Relaxed crystal structures

Li6UO6 (R-3m), relaxed in r2SCAN:
{"group": "R-3m", "cell": {"a": 8.368, "c": 7.353}, "sites": [["Li", "18f", 0.3551, 0, 0], ["U", "3a", 0, 0, 0], ["O", "18h", 0.1241, 0.8759, 0.1456]]}

Li2ZnO2 (R-3m), relaxed in r2SCAN:
{"group": "R-3m", "cell": {"a": 3.33, "c": 17.672}, "sites": [["Zn", "3a", 0, 0, 0], ["O", "6c", 0, 0, 0.0987], ["Li", "6c", 0, 0, 0.2097]]}

Li2FeO2 (R-3m), relaxed in r2SCAN:
{"group": "R-3m", "cell": {"a": 3.235, "c": 17.861}, "sites": [["Fe", "3a", 0, 0, 0], ["O", "6c", 0, 0, 0.0986], ["Li", "6c", 0, 0, 0.2104]]}

LiB3 (R-3m), relaxed in r2SCAN:
{"group": "R-3m", "cell": {"a": 5.575, "c": 8.03}, "sites": [["B", "18h", 0.1049, 0.8951, 0.9102], ["Li", "6c", 0, 0, 0.339]]}

LiHgO (R-3m), relaxed in r2SCAN:
{"group": "R-3m", "cell": {"a": 3.388, "c": 26.925}, "sites": [["Hg", "6c", 0, 0, 0.048], ["O", "6c", 0, 0, 0.1226], ["Li", "6c", 0, 0, 0.1955]]}

Li2PdO2 (I4/mmm), relaxed in r2SCAN:
{"group": "I4/mmm", "cell": {"a": 2.803, "c": 12.347}, "sites": [["Li", "4e", 0, 0, 0.319], ["Pd", "2a", 0, 0, 0], ["O", "4e", 0, 0, 0.1552]]}

Li2ZnO2 (I4/mmm), no spin, relaxed in r2SCAN:
{"group": "I4/mmm", "cell": {"a": 2.974, "c": 11.662}, "sites": [["Li", "4e", 0, 0, 0.3158], ["Zn", "2a", 0, 0, 0], ["O", "4e", 0, 0, 0.1498]]}

Li4HgNiO4 (R-3m), relaxed in r2SCAN:
{"group": "R-3m", "cell": {"a": 3.352, "c": 36.248}, "sites": [["Hg", "3a", 0, 0, 0], ["Ni", "3b", 0, 0, 0.5], ["O", "6c", 0, 0, 0.0545], ["O", "6c", 0, 0, 0.4529], ["Li", "6c", 0, 0, 0.1094], ["Li", "6c", 0, 0, 0.3989]]}
